Relaxed crystal structures

Er2Os3Ir (P63/mmc), relaxed in r2SCAN:
{"group": "P6_3/mmc", "cell": {"a": 5.214, "c": 8.946}, "sites": [["Er", "4f", "1/3", "2/3", 0.0687], ["Os", "6h", 0.8287, 0.6574, 0.25], ["Ir", "2a", 0, 0, 0]]}

Mg2Os3Si (P63/mmc), relaxed in r2SCAN:
{"group": "P6_3/mmc", "cell": {"a": 5.229, "c": 7.84}, "sites": [["Mg", "4f", "1/3", "2/3", 0.0695], ["Os", "6h", 0.8276, 0.6552, 0.25], ["Si", "2a", 0, 0, 0]]}

CaOs2 (P63/mmc), relaxed in r2SCAN:
{"group": "P6_3/mmc", "cell": {"a": 5.306, "c": 8.685}, "sites": [["Ca", "4f", "1/3", "2/3", 0.0662], ["Os", "6h", 0.827, 0.654, 0.25], ["Os", "2a", 0, 0, 0]]}

Mo2Os3Si (P63/mmc), relaxed in LDA:
{"group": "P6_3/mmc", "cell": {"a": 5.174, "c": 7.399}, "sites": [["Mo", "4f", "1/3", "2/3", 0.0743], ["Os", "6h", 0.8267, 0.6534, 0.25], ["Si", "2a", 0, 0, 0]]}

Sc2Os3Ga (P63/mmc), relaxed in r2SCAN:
{"group": "P6_3/mmc", "cell": {"a": 5.257, "c": 8.275}, "sites": [["Sc", "4f", "1/3", "2/3", 0.0678], ["Os", "6h", 0.8275, 0.655, 0.25], ["Ga", "2a", 0, 0, 0]]}

La2Os3Rh (P63/mmc), relaxed in r2SCAN:
{"group": "P6_3/mmc", "cell": {"a": 5.277, "c": 9.579}, "sites": [["La", "4f", "1/3", "2/3", 0.0708], ["Os", "6h", 0.8304, 0.6608, 0.25], ["Rh", "2a", 0, 0, 0]]}

LaOs2 (Fd-3m), no spin, relaxed in r2SCAN:
{"group": "Fd-3m", "origin": 2, "cell": {"a": 7.721}, "sites": [["La", "8a", 0.125, 0.125, 0.125], ["Os", "16d", 0.5, 0.5, 0.5]]}

La2Os3Rh (P63/mmc), relaxed in LDA:
{"group": "P6_3/mmc", "cell": {"a": 5.224, "c": 9.316}, "sites": [["La", "4f", "1/3", "2/3", 0.0693], ["Os", "6h", 0.8306, 0.6612, 0.25], ["Rh", "2a", 0, 0, 0]]}

Zr2Os3Ga (P63/mmc), relaxed in LDA:
{"group": "P6_3/mmc", "cell": {"a": 5.258, "c": 8.05}, "sites": [["Zr", "4f", "1/3", "2/3", 0.0634], ["Os", "6h", 0.8288, 0.6576, 0.25], ["Ga", "2a", 0, 0, 0]]}

Ca2Os3Rh (P63/mmc), relaxed in r2SCAN:
{"group": "P6_3/mmc", "cell": {"a": 5.17, "c": 9.189}, "sites": [["Ca", "4f", "1/3", "2/3", 0.0646], ["Os", "6h", 0.8304, 0.6608, 0.25], ["Rh", "2a", 0, 0, 0]]}

Ca2NiOs3 (P63/mmc), relaxed in r2SCAN:
{"group": "P6_3/mmc", "cell": {"a": 5.165, "c": 8.934}, "sites": [["Ca", "4f", "1/3", "2/3", 0.065], ["Os", "6h", 0.8319, 0.6638, 0.25], ["Ni", "2a", 0, 0, 0]]}

LiCa2Os3 (P63/mmc), relaxed in r2SCAN:
{"group": "P6_3/mmc", "cell": {"a": 5.169, "c": 9.32}, "sites": [["Ca", "4f", "1/3", "2/3", 0.0701], ["Os", "6h", 0.8328, 0.6656, 0.25], ["Li", "2a", 0, 0, 0]]}

LiCa2Os3 (P63/mmc), relaxed in LDA:
{"group": "P6_3/mmc", "cell": {"a": 5.107, "c": 9.093}, "sites": [["Ca", "4f", "1/3", "2/3", 0.0688], ["Os", "6h", 0.8328, 0.6656, 0.25], ["Li", "2a", 0, 0, 0]]}

Ca2Os3Zn (P63/mmc), relaxed in LDA:
{"group": "P6_3/mmc", "cell": {"a": 5.183, "c": 8.797}, "sites": [["Ca", "4f", "1/3", "2/3", 0.0686], ["Os", "6h", 0.8305, 0.661, 0.25], ["Zn", "2a", 0, 0, 0]]}

La2Os3Zn (P63/mmc), relaxed in r2SCAN:
{"group": "P6_3/mmc", "cell": {"a": 5.382, "c": 9.241}, "sites": [["La", "4f", "1/3", "2/3", 0.0727], ["Os", "6h", 0.8325, 0.665, 0.25], ["Zn", "2a", 0, 0, 0]]}

Sm2Os3Zn (P63/mmc), relaxed in r2SCAN:
{"group": "P6_3/mmc", "cell": {"a": 5.327, "c": 8.989}, "sites": [["Sm", "4f", "1/3", "2/3", 0.0702], ["Os", "6h", 0.8311, 0.6622, 0.25], ["Zn", "2a", 0, 0, 0]]}
